Relaxed structures from a DFT study of the Σ59 (553)[1-10] symmetric tilt grain boundary in fcc Al

They can include metastable forms and reference structures, such as a clean host or a free molecule. Learned potentials proposed many of the starting structures, and made any amorphous part.

One form of the boundary (Al52), relaxed in r2SCAN:
{"group": "Cmc2_1", "cell": {"a": 2.825, "b": 21.697, "c": 27.773}, "sites": [["Al", "4a", 0, 0.0044, 0.0853], ["Al", "4a", 0, 0.0224, 0.7482], ["Al", "4a", 0, 0.0455, 0.489], ["Al", "4a", 0, 0.0599, 0.1767], ["Al", "4a", 0, 0.0721, 0.8417], ["Al", "4a", 0, 0.0971, 0.3947], ["Al", "4a", 0, 0.1231, 0.9341], ["Al", "4a", 0, 0.1451, 0.2945], ["Al", "4a", 0, 0.1614, 0.6362], ["Al", "4a", 0, 0.1744, 0.026], ["Al", "4a", 0, 0.2151, 0.545], ["Al", "4a", 0, 0.223, 0.1188], ["Al", "4a", 0, 0.2429, 0.7868], ["Al", "4a", 0, 0.2653, 0.4514], ["Al", "4a", 0, 0.2772, 0.2048], ["Al", "4a", 0, 0.2951, 0.876], ["Al", "4a", 0, 0.3176, 0.3601], ["Al", "4a", 0, 0.3342, 0.7031], ["Al", "4a", 0, 0.3445, 0.9704], ["Al", "4a", 0, 0.3708, 0.2668], ["Al", "4a", 0, 0.3844, 0.602], ["Al", "4a", 0, 0.3966, 0.0634], ["Al", "4a", 0, 0.4365, 0.5095], ["Al", "4a", 0, 0.4448, 0.1631], ["Al", "4a", 0, 0.4615, 0.8198], ["Al", "4a", 0, 0.4874, 0.4148]]}

One form of the boundary (Al52), relaxed in r2SCAN:
{"group": "Cmc2_1", "cell": {"a": 2.825, "b": 21.697, "c": 27.773}, "sites": [["Al", "4a", 0, 0.0044, 0.3948], ["Al", "4a", 0, 0.0224, 0.7319], ["Al", "4a", 0, 0.0455, 0.9911], ["Al", "4a", 0, 0.0599, 0.3034], ["Al", "4a", 0, 0.0721, 0.6385], ["Al", "4a", 0, 0.0971, 0.0855], ["Al", "4a", 0, 0.1231, 0.546], ["Al", "4a", 0, 0.1451, 0.1857], ["Al", "4a", 0, 0.1614, 0.8439], ["Al", "4a", 0, 0.1744, 0.4541], ["Al", "4a", 0, 0.2151, 0.9352], ["Al", "4a", 0, 0.223, 0.3614], ["Al", "4a", 0, 0.2429, 0.6934], ["Al", "4a", 0, 0.2653, 0.0287], ["Al", "4a", 0, 0.2772, 0.2753], ["Al", "4a", 0, 0.2951, 0.6041], ["Al", "4a", 0, 0.3176, 0.1201], ["Al", "4a", 0, 0.3342, 0.777], ["Al", "4a", 0, 0.3445, 0.5097], ["Al", "4a", 0, 0.3709, 0.2133], ["Al", "4a", 0, 0.3844, 0.8781], ["Al", "4a", 0, 0.3966, 0.4167], ["Al", "4a", 0, 0.4365, 0.9706], ["Al", "4a", 0, 0.4448, 0.317], ["Al", "4a", 0, 0.4615, 0.6603], ["Al", "4a", 0, 0.4874, 0.0654]]}

One form of the boundary (Al52), relaxed in r2SCAN:
{"group": "Cmc2_1", "cell": {"a": 2.825, "b": 21.697, "c": 27.773}, "sites": [["Al", "4a", 0, 0.0044, 0.087], ["Al", "4a", 0, 0.0224, 0.75], ["Al", "4a", 0, 0.0455, 0.4907], ["Al", "4a", 0, 0.0599, 0.1785], ["Al", "4a", 0, 0.0721, 0.8434], ["Al", "4a", 0, 0.0971, 0.3964], ["Al", "4a", 0, 0.123, 0.9358], ["Al", "4a", 0, 0.1451, 0.2962], ["Al", "4a", 0, 0.1614, 0.6379], ["Al", "4a", 0, 0.1744, 0.0277], ["Al", "4a", 0, 0.2151, 0.5467], ["Al", "4a", 0, 0.223, 0.1205], ["Al", "4a", 0, 0.2429, 0.7885], ["Al", "4a", 0, 0.2653, 0.4531], ["Al", "4a", 0, 0.2772, 0.2065], ["Al", "4a", 0, 0.295, 0.8778], ["Al", "4a", 0, 0.3176, 0.3618], ["Al", "4a", 0, 0.3342, 0.7048], ["Al", "4a", 0, 0.3445, 0.9721], ["Al", "4a", 0, 0.3709, 0.2686], ["Al", "4a", 0, 0.3844, 0.6037], ["Al", "4a", 0, 0.3966, 0.0651], ["Al", "4a", 0, 0.4365, 0.5113], ["Al", "4a", 0, 0.4448, 0.1648], ["Al", "4a", 0, 0.4615, 0.8215], ["Al", "4a", 0, 0.4874, 0.4165]]}

One form of the boundary (Al102), relaxed in r2SCAN:
102
Lattice="5.6493 0 0 -1.4123 10.8483 0 0 0 27.4082" pbc="T T T"
Al 0.706 0.23 0.267
Al 3.535 0.225 0.265
Al 2.124 2.637 0.746
Al 4.94 2.631 0.733
Al 0.707 5.038 1.274
Al 3.531 5.024 1.295
Al -0.706 7.426 1.822
Al 2.122 7.426 1.823
Al 0.709 9.768 2.363
Al 3.534 9.769 2.372
Al 3.532 1.344 2.826
Al 0.707 1.373 2.825
Al 2.09 3.72 3.329
Al 4.971 3.717 3.319
Al 0.707 6.159 3.892
Al 3.533 6.151 3.891
Al -0.706 8.461 4.6
Al 2.12 8.472 4.598
Al 2.064 0.069 4.863
Al 4.999 0.074 4.869
Al 3.535 2.553 5.351
Al 4.968 4.805 5.846
Al 2.102 4.817 5.852
Al 0.712 2.303 6.064
Al 3.527 0.563 6.999
Al 0.678 9.098 7.061
Al 3.555 9.097 7.059
Al -0.71 6.77 7.7
Al 2.12 6.81 7.686
Al 3.528 4.338 8.197
Al 0.709 4.352 8.21
Al 2.078 1.993 8.746
Al 4.977 1.998 8.742
Al -0.708 10.421 9.166
Al 2.115 10.361 9.361
Al 0.699 8.032 9.783
Al 3.535 8.039 9.785
Al -0.709 5.635 10.296
Al 2.121 5.644 10.29
Al 0.706 3.263 10.841
Al 3.529 3.25 10.827
Al 2.112 0.862 11.349
Al 4.945 0.866 11.347
Al -0.707 9.339 11.846
Al 2.116 9.315 11.904
Al 0.703 6.923 12.372
Al 3.533 6.923 12.369
Al 2.117 4.537 12.914
Al 4.942 4.533 12.916
Al 0.704 2.149 13.44
Al 3.529 2.146 13.429
Al 0.702 10.623 13.969
Al 3.531 10.618 13.971
Al -0.703 8.217 14.437
Al 2.113 8.211 14.45
Al 0.706 5.824 14.999
Al 3.53 5.81 14.978
Al 2.115 3.422 15.527
Al 4.943 3.422 15.526
Al 0.703 1.079 16.077
Al 3.528 1.081 16.067
Al 0.705 9.505 16.531
Al 3.53 9.475 16.53
Al -0.734 7.132 17.023
Al 2.147 7.129 17.033
Al 0.704 4.697 17.596
Al 3.53 4.689 17.596
Al 2.117 2.377 18.302
Al 4.943 2.387 18.304
Al -0.762 10.774 18.573
Al 2.173 10.78 18.567
Al 0.702 8.295 19.055
Al -0.731 6.044 19.55
Al 2.135 6.031 19.556
Al 3.525 8.545 19.768
Al 0.71 10.285 20.703
Al 0.681 1.751 20.763
Al 3.559 1.751 20.766
Al 2.117 4.038 21.39
Al 4.947 4.078 21.405
Al 0.709 6.51 21.901
Al 3.528 6.496 21.914
Al -0.74 8.851 22.447
Al 2.159 8.855 22.45
Al 4.945 0.427 22.87
Al 2.122 0.488 23.066
Al 0.702 2.81 23.489
Al 3.538 2.816 23.487
Al 2.116 5.205 23.994
Al 4.946 5.214 24
Al 0.708 7.598 24.531
Al 3.531 7.585 24.545
Al -0.708 9.982 25.051
Al 2.125 9.987 25.053
Al 2.121 1.533 25.608
Al 4.944 1.509 25.55
Al 0.704 3.926 26.073
Al 3.534 3.926 26.076
Al -0.705 6.316 26.621
Al 2.12 6.311 26.618
Al 0.708 8.703 27.133
Al 3.533 8.699 27.144

One form of the boundary (Al52), relaxed in r2SCAN:
{"group": "Cmcm", "cell": {"a": 2.825, "b": 21.697, "c": 27.881}, "sites": [["Al", "4a", 0, 0, 0], ["Al", "4c", 0, 0.0654, 0.75], ["Al", "4c", 0, 0.3206, 0.25], ["Al", "4c", 0, 0.4529, 0.75], ["Al", "8f", 0, 0.0503, 0.0926], ["Al", "8f", 0, 0.1069, 0.1819], ["Al", "8f", 0, 0.1231, 0.6585], ["Al", "8f", 0, 0.1689, 0.5569], ["Al", "8f", 0, 0.2212, 0.0366], ["Al", "8f", 0, 0.2731, 0.1308], ["Al", "8f", 0, 0.2835, 0.7025], ["Al", "8f", 0, 0.3374, 0.6086], ["Al", "8f", 0, 0.39, 0.5177], ["Al", "8f", 0, 0.4387, 0.0764], ["Al", "8f", 0, 0.4885, 0.1663]]}

One form of the boundary (Al52), relaxed in r2SCAN:
{"group": "Cmc2_1", "cell": {"a": 2.825, "b": 21.697, "c": 27.773}, "sites": [["Al", "4a", 0, 0.0126, 0.5455], ["Al", "4a", 0, 0.0385, 0.1404], ["Al", "4a", 0, 0.0552, 0.7971], ["Al", "4a", 0, 0.0635, 0.4507], ["Al", "4a", 0, 0.1034, 0.8969], ["Al", "4a", 0, 0.1156, 0.3582], ["Al", "4a", 0, 0.1291, 0.6934], ["Al", "4a", 0, 0.1555, 0.9898], ["Al", "4a", 0, 0.1658, 0.2571], ["Al", "4a", 0, 0.1824, 0.6002], ["Al", "4a", 0, 0.205, 0.0842], ["Al", "4a", 0, 0.2228, 0.7554], ["Al", "4a", 0, 0.2347, 0.5088], ["Al", "4a", 0, 0.2572, 0.1735], ["Al", "4a", 0, 0.277, 0.8415], ["Al", "4a", 0, 0.2849, 0.4153], ["Al", "4a", 0, 0.3256, 0.9343], ["Al", "4a", 0, 0.3386, 0.324], ["Al", "4a", 0, 0.3549, 0.6658], ["Al", "4a", 0, 0.377, 0.0261], ["Al", "4a", 0, 0.4029, 0.5656], ["Al", "4a", 0, 0.4279, 0.1186], ["Al", "4a", 0, 0.4401, 0.7835], ["Al", "4a", 0, 0.4545, 0.4712], ["Al", "4a", 0, 0.4776, 0.212], ["Al", "4a", 0, 0.4956, 0.875]]}

The cleaved cell (Al52), relaxed in r2SCAN:
52
Lattice="2.8246 0 0 1.4123 10.8483 0 0 0 40.7734" pbc="T T F"
Al 0.708 4.856 6.968
Al 2.12 2.512 7.456
Al 0.708 0.18 7.947
Al 3.533 8.685 8.429
Al 2.12 6.333 8.892
Al 0.708 3.893 9.53
Al 2.12 1.508 10.044
Al 2.12 9.96 10.546
Al 3.533 7.553 11.047
Al 2.12 5.171 11.571
Al 0.708 2.784 12.134
Al 2.12 0.369 12.632
Al 2.12 8.816 13.143
Al 3.533 6.414 13.671
Al 2.12 4.062 14.251
Al 0.708 1.664 14.709
Al 3.533 10.108 15.219
Al 2.12 7.677 15.731
Al 0.708 5.327 16.375
Al 2.12 2.908 16.835
Al 0.708 0.572 17.297
Al 3.533 8.91 17.77
Al 2.12 6.609 18.525
Al 0.708 4.093 18.91
Al 2.12 1.798 19.623
Al 2.12 10.228 19.678
Al 3.533 5.894 20.89
Al 2.12 8.199 21.415
Al 3.533 10.668 21.955
Al 0.708 2.257 22.171
Al 2.12 4.567 22.879
Al 3.533 6.974 23.491
Al 2.12 9.371 23.993
Al 2.12 0.971 24.432
Al 0.708 3.322 24.976
Al 2.12 5.698 25.537
Al 3.533 8.11 26.065
Al 2.12 10.532 26.551
Al 2.12 2.047 27.086
Al 0.708 4.422 27.623
Al 2.12 6.82 28.132
Al 3.533 9.242 28.636
Al 0.708 0.792 29.201
Al 2.12 3.17 29.72
Al 3.533 5.577 30.218
Al 2.12 7.961 30.724
Al 3.533 10.354 31.236
Al 0.708 1.937 31.875
Al 2.12 4.293 32.329
Al 3.533 6.638 32.82
Al 2.12 8.968 33.308
Al 2.12 0.459 33.806
